Relaxed surfaces of Sc11Ni4Cu9 (P4/mmm)

Miller indices refer to the conventional cell with roughly a = 3.2 Å, c = 36.9 Å. A slab's termination, or an adsorbate's site, needn't be the most stable one. Unless it was free, the lattice is the bulk crystal's, which may come from another functional.

A (109) slab (45 Cu, 20 Ni and 55 Sc atoms), relaxed in r2SCAN+rVV10 with the first 44 atoms held:
120
Lattice="3.1866 0 0 0 47.0953 0 0 0 27.4519" pbc="T T F"
Sc 1.593 1.683 11.429
Sc 1.593 17.594 11.591
Ni 1.593 33.255 11.563
Cu 0 46.564 11.737
Ni 0 15.399 11.915
Sc 0 31.061 11.887
Cu 1.593 28.754 12.125
Sc 1.593 13.21 12.243
Cu 1.593 44.658 12.282
Sc 0 26.521 12.419
Cu 0 10.935 12.505
Sc 0 42.444 12.591
Cu 1.593 24.307 12.728
Sc 1.593 8.659 12.767
Cu 1.593 40.211 12.886
Ni 0 6.47 13.095
Sc 0 37.904 13.123
Cu 0 22.401 13.273
Sc 1.593 4.276 13.419
Ni 1.593 35.709 13.447
Sc 1.593 20.186 13.582
Cu 0 1.974 13.661
Sc 0 33.512 13.769
Cu 0 17.955 13.877
Sc 1.593 46.838 13.956
Sc 1.593 15.653 14.119
Ni 1.593 31.315 14.091
Cu 0 44.623 14.265
Ni 0 13.458 14.443
Sc 0 29.12 14.415
Cu 1.593 26.814 14.652
Sc 1.593 11.269 14.771
Cu 1.593 42.717 14.81
Sc 0 24.58 14.947
Cu 0 8.994 15.033
Sc 0 40.503 15.119
Sc 1.593 6.719 15.295
Cu 1.593 22.366 15.255
Cu 1.593 38.27 15.413
Ni 0 4.53 15.623
Sc 0 35.963 15.651
Cu 0 20.46 15.801
Sc 1.593 2.335 15.947
Ni 1.593 33.769 15.975
Cu 0 14.513 7.588
Sc 0 46.34 7.631
Sc 1.593 12.248 7.723
Cu 1.593 27.625 7.823
Sc 0 41.664 8.044
Cu 1.593 44.11 8.002
Sc 1.593 8.162 8.298
Ni 0 10.297 8.419
Sc 1.593 23.828 8.457
Cu 0 25.968 8.456
Sc 1.593 3.614 8.718
Sc 0 37.359 8.701
Ni 1.593 39.627 8.724
Cu 0 5.893 8.816
Sc 1.593 19.349 8.953
Cu 0 21.654 9.035
Cu 0 1.42 9.257
Sc 0 33.129 9.341
Ni 1.593 35.253 9.367
Ni 0 17.333 9.642
Sc 1.593 15.139 9.669
Cu 1.593 46.569 9.745
Sc 0 28.551 9.82
Cu 1.593 30.85 9.799
Cu 0 12.79 9.928
Sc 0 44.334 10.082
Cu 1.593 42.107 10.225
Cu 1.593 26.225 10.275
Sc 1.593 10.552 10.354
Ni 0 8.312 10.462
Cu 0 24.283 10.655
Sc 0 39.842 10.661
Ni 1.593 37.652 10.834
Cu 0 3.865 10.894
Sc 1.593 6.169 10.902
Sc 1.593 22.063 11.083
Cu 0 19.832 11.163
Sc 0 35.479 11.318
Sc 1.593 18.221 16.111
Sc 0 31.544 16.22
Cu 0 0.079 16.353
Sc 1.593 44.949 16.453
Sc 1.593 13.753 16.632
Cu 0 16.052 16.649
Ni 1.593 29.371 16.703
Sc 0 27.179 16.877
Cu 0 42.732 16.885
Ni 0 11.614 17.072
Sc 1.593 9.377 17.181
Cu 1.593 24.914 17.312
Cu 1.593 40.792 17.264
Sc 0 22.686 17.456
Cu 0 7.091 17.707
Cu 1.593 36.171 17.739
Sc 0 38.469 17.719
Cu 1.593 20.447 17.788
Ni 0 2.572 17.859
Sc 1.593 4.772 17.905
Ni 1.593 31.769 18.171
Sc 0 33.893 18.197
Cu 0 18.502 18.281
Cu 0 45.352 18.501
Sc 1.593 0.556 18.573
Cu 0 14.034 18.715
Sc 1.593 16.311 18.823
Ni 1.593 27.394 18.814
Sc 0 29.663 18.836
Ni 0 9.65 19.13
Cu 0 41.044 19.085
Sc 1.593 43.182 19.082
Sc 1.593 11.766 19.251
Cu 1.593 22.911 19.535
Sc 0 25.357 19.492
Cu 1.593 39.387 19.719
Sc 1.593 7.79 19.8
Sc 0 20.679 19.903

A (116) slab (45 Cu, 20 Ni and 55 Sc atoms), relaxed in r2SCAN+rVV10:
120
Lattice="4.5065 0 0 0 39.7273 0 0 0 25.646" pbc="T T F"
Cu 0 8.481 7.702
Sc 0 35.053 7.737
Sc 2.253 10.145 7.808
Sc 0 16.465 8.143
Ni 0 22.307 8.116
Sc 2.253 23.458 8.153
Cu 0 3.925 8.322
Sc 2.253 5.441 8.42
Cu 0 29.872 8.436
Ni 2.253 36.461 8.402
Sc 2.253 31.502 8.479
Sc 0 38.055 8.571
Cu 0 11.56 8.658
Cu 2.253 18.124 8.802
Cu 0 24.983 8.862
Sc 2.253 13.267 8.969
Sc 0 19.881 9.017
Sc 2.253 26.743 9.074
Cu 0 6.652 9.213
Cu 2.253 7.955 9.348
Cu 0 32.821 9.313
Ni 2.253 39.466 9.348
Sc 0 1.382 9.458
Ni 2.253 21.315 9.741
Ni 0 14.596 9.83
Sc 2.253 34.433 9.828
Cu 0 28.021 9.917
Cu 2.253 3.087 9.967
Sc 0 9.342 10.03
Cu 2.253 29.293 10.038
Ni 0 35.929 10.154
Sc 2.253 16.018 10.273
Cu 2.253 10.907 10.379
Sc 0 22.771 10.378
Cu 0 17.638 10.527
Sc 0 4.487 10.692
Cu 2.253 24.502 10.674
Sc 0 30.631 10.82
Sc 2.253 37.401 10.758
Cu 2.253 6.012 11.068
Cu 2.253 32.049 11.104
Ni 0 38.948 11.101
Sc 0 12.354 11.202
Sc 2.253 19.145 11.247
Sc 0 25.841 11.342
Ni 2.253 13.733 11.59
Sc 2.253 0.679 11.66
Cu 0 7.11 11.651
Ni 0 20.456 11.66
Cu 2.253 27.332 11.732
Sc 0 33.688 11.905
Cu 0 2.206 12.081
Sc 2.253 8.515 12.16
Sc 0 15.238 12.337
Sc 2.253 22.015 12.372
Cu 0 28.379 12.381
Ni 2.253 35.167 12.35
Sc 2.253 3.744 12.746
Cu 0 9.918 12.66
Cu 2.253 16.797 12.823
Sc 0 36.66 12.823
Sc 2.253 29.849 12.9
Cu 0 23.675 12.986
Cu 0 5.214 13.265
Sc 2.253 11.578 13.274
Sc 0 18.355 13.309
Ni 2.253 38.153 13.296
Sc 2.253 25.078 13.485
Cu 0 31.387 13.565
Sc 0 39.633 13.741
Cu 2.253 6.261 13.914
Ni 0 13.137 13.986
Cu 0 26.483 13.995
Sc 2.253 32.914 13.986
Ni 2.253 19.86 14.056
Sc 0 7.753 14.304
Sc 2.253 14.448 14.398
Sc 0 21.239 14.444
Cu 2.253 1.544 14.542
Ni 0 34.372 14.545
Cu 2.253 27.581 14.578
Sc 0 2.962 14.826
Sc 2.253 35.919 14.888
Cu 2.253 9.091 14.972
Sc 0 29.106 14.954
Cu 0 15.955 15.119
Sc 0 10.822 15.268
Cu 2.253 22.686 15.267
Sc 2.253 17.575 15.373
Ni 0 37.392 15.492
Cu 2.253 4.3 15.608
Sc 0 24.251 15.616
Cu 0 5.572 15.729
Cu 2.253 30.506 15.679
Ni 0 18.997 15.816
Sc 2.253 38.887 15.818
Ni 2.253 12.278 15.905
Sc 0 32.211 16.188
Cu 0 0.772 16.333
Cu 2.253 25.638 16.298
Ni 2.253 33.855 16.298
Cu 0 26.941 16.433
Sc 2.253 6.85 16.572
Sc 0 13.712 16.629
Sc 2.253 20.326 16.676
Cu 0 8.611 16.784
Cu 2.253 15.469 16.844
Cu 0 22.033 16.988
Sc 0 35.266 17.074
Sc 2.253 2.092 17.167
Cu 0 3.721 17.21
Sc 2.253 28.152 17.226
Ni 2.253 36.859 17.244
Cu 0 29.668 17.324
Sc 2.253 10.135 17.493
Ni 0 11.286 17.53
Sc 0 17.128 17.503
Sc 2.253 23.448 17.838
Cu 0 25.112 17.944
Sc 0 38.268 17.909
